Relaxed surfaces of In4SSe3 (R3m)

Miller indices refer to the conventional cell with roughly a = 8.0 Å, c = 25.0 Å. A slab's termination, or an adsorbate's site, needn't be the most stable one. Unless it was free, the lattice is the bulk crystal's, which may come from another functional.

A (0001) slab (16 In, 4 S and 12 Se atoms), relaxed in r2SCAN+rVV10 with the first 16 atoms held:
32
Lattice="7.9607 0 0 -3.9803 6.8941 0 0 0 28.0484" pbc="T T F"
In 0 2.271 11.233
In 3.98 2.298 11.249
In -2.013 5.758 11.233
In 2.013 5.758 11.233
S 0 0 12.363
Se -1.982 3.452 12.519
Se 1.982 3.452 12.519
Se 0 6.885 12.519
Se 1.985 1.146 15.529
Se 5.976 1.146 15.529
Se 3.98 4.602 15.529
S 0 4.596 15.677
In 0 0 16.826
In -1.968 3.46 16.804
In 1.968 3.46 16.804
In 0 6.869 16.804
Se 3.98 0.003 7.166
Se 1.992 3.446 7.166
Se 5.968 3.446 7.166
S 0 0 7.324
In 0 2.275 8.446
In -2.01 5.757 8.446
In 2.01 5.757 8.446
In 3.98 2.298 8.463
In 0 0 19.606
In -1.971 3.458 19.593
In 1.971 3.458 19.593
In 0 6.872 19.593
S 0 4.596 20.713
Se 1.995 1.152 20.883
Se 5.966 1.152 20.883
Se 3.98 4.591 20.883

A (11-20) slab (24 In, 6 S and 18 Se atoms), relaxed in r2SCAN+rVV10:
48
Lattice="9.5395 0 0 2.8963 12.0824 0 0 0 26.3272" pbc="T T F"
Se 5.604 4.449 6.989
Se 10.332 7.205 6.987
In 7.771 3.48 7.666
In 10.201 4.849 7.674
In 8.6 7.547 8.948
In 6.15 6.152 8.957
Se 7.25 1.307 9.108
S 4.069 7.404 9.127
S 8.54 9.982 9.118
Se 2.661 3.998 9.175
In 9.448 0.069 9.544
In 2.323 1.481 9.547
Se 5.801 4.39 11.099
Se 10.272 6.902 11.093
In 4.645 8.778 11.052
In 7.068 10.16 11.051
Se 4.169 0.818 11.186
In 7.934 2.936 11.234
In 10.41 4.323 11.232
Se 11.866 10.254 11.168
In 2.453 1.233 13.164
S 7.497 1.342 13.164
S 2.411 3.779 13.164
In 6.258 5.974 13.164
Se 3.998 7.306 13.164
In 8.684 7.317 13.164
Se 8.671 9.949 13.164
In 2.903 11.909 13.164
Se 4.169 0.818 15.141
In 7.934 2.936 15.093
In 10.41 4.323 15.095
Se 5.801 4.39 15.229
Se 10.272 6.902 15.234
Se 11.866 10.254 15.159
In 4.645 8.778 15.275
In 7.068 10.16 15.276
In 9.448 0.069 16.783
In 2.323 1.481 16.78
Se 7.25 1.307 17.219
Se 2.661 3.998 17.152
S 4.069 7.404 17.2
S 8.54 9.982 17.209
In 6.15 6.152 17.37
In 8.6 7.547 17.38
In 7.771 3.48 18.661
In 10.201 4.849 18.653
Se 5.604 4.449 19.339
Se 10.332 7.205 19.34

A (01-15) slab (24 In, 6 S and 18 Se atoms), relaxed in r2SCAN+rVV10 with the first 20 atoms held:
48
Lattice="7.9607 0 0 3.9803 14.2092 0 0 0 26.7727" pbc="T T F"
Se 1.985 6.294 11.226
Se 5.976 6.294 11.226
Se 1.998 0.812 11.491
Se 5.963 0.812 11.491
In 3.98 6.096 12.946
In 7.961 6.13 12.949
In 5.994 10.555 13.15
In 9.928 10.555 13.15
Se 7.961 3.513 13.248
S 3.98 3.596 13.372
S 7.961 12.139 13.396
Se 3.98 12.223 13.527
In 2.012 3.34 14.951
In 5.948 3.34 14.951
In 3.98 7.736 15.201
In 7.961 7.767 15.198
Se 1.995 0.719 15.282
Se 5.965 0.719 15.282
Se 5.963 9.447 15.547
Se 9.959 9.447 15.547
Se 5.986 12.726 7.504
Se 9.936 12.726 7.504
Se 3.98 2.345 8
S 7.961 2.182 8.097
In 1.988 0.993 8.722
In 5.973 0.993 8.722
In 3.98 11.864 8.936
In 7.961 11.829 8.968
Se 3.98 9.195 9.131
S 7.961 9.27 9.275
In 5.989 8.959 10.837
In 9.932 8.959 10.837
In 3.98 13.381 11.207
In 7.961 13.361 11.227
In 3.98 0.247 16.921
In 7.961 0.222 16.92
In 2.01 5.054 17.196
In 5.951 5.054 17.196
S 3.98 6.613 17.498
Se 7.961 6.706 17.634
S 3.98 12.29 17.995
Se 7.961 12.427 18.399
In 5.904 10.532 18.544
In 10.017 10.532 18.544
In 3.98 2.443 18.708
In 7.961 2.399 18.756
Se 1.985 3.907 19.654
Se 5.976 3.907 19.654

A (01-18) slab (32 In, 8 S and 24 Se atoms), relaxed in r2SCAN+rVV10 with the first 38 atoms held:
64
Lattice="7.9607 0 0 0 20.1956 0 0 0 29.1995" pbc="T T F"
Se 0 0.121 11.447
S 3.98 0.176 11.584
In 0 2.744 11.679
In 3.98 2.711 11.669
Se 1.982 11.747 12.036
Se 5.978 11.747 12.036
In 1.967 7.039 12.764
In 5.994 7.039 12.764
Se 1.995 17.17 12.877
Se 5.965 17.17 12.877
In 2.012 19.804 13.08
In 5.948 19.804 13.08
S 0 8.541 13.323
Se 3.98 8.597 13.469
In 0 3.895 14.211
In 3.98 3.865 14.208
Se 3.98 14.04 14.3
S 0 14.096 14.437
In 0 16.631 14.523
In 3.98 16.664 14.532
Se 1.998 5.471 14.89
Se 5.963 5.471 14.89
In 2.013 0.763 15.618
In 5.947 0.763 15.618
Se 1.985 10.894 15.731
Se 5.976 10.894 15.731
In 1.968 13.528 15.933
In 5.993 13.528 15.933
S 3.98 2.265 16.177
Se 0 2.321 16.322
In 0 17.784 17.061
In 3.98 17.815 17.065
Se 0 7.765 17.154
S 3.98 7.82 17.291
In 0 10.388 17.386
In 3.98 10.355 17.376
Se 1.982 19.391 17.743
Se 5.978 19.391 17.743
Se 2.027 10.025 7.516
Se 5.934 10.025 7.516
In 0 8.755 8.099
Se 3.98 6.407 8.583
S 0 6.376 8.763
In 3.98 9.055 8.872
Se 1.989 3.244 10.025
Se 5.972 3.244 10.025
In 2.014 5.882 10.238
In 5.946 5.882 10.238
In 3.98 10.257 11.4
In 0 10.391 11.725
In 1.941 14.669 18.475
In 6.02 14.669 18.475
In 2.012 7.921 18.896
In 5.949 7.921 18.896
S 0 16.2 19.032
Se 3.98 16.211 19.172
In 3.98 11.596 19.902
In 0 11.352 20.033
Se 1.928 13.094 20.594
Se 6.033 13.094 20.594
In 2.319 8.32 21.732
In 5.642 8.32 21.732
S 3.98 10.25 21.998
Se 0 9.713 22.155
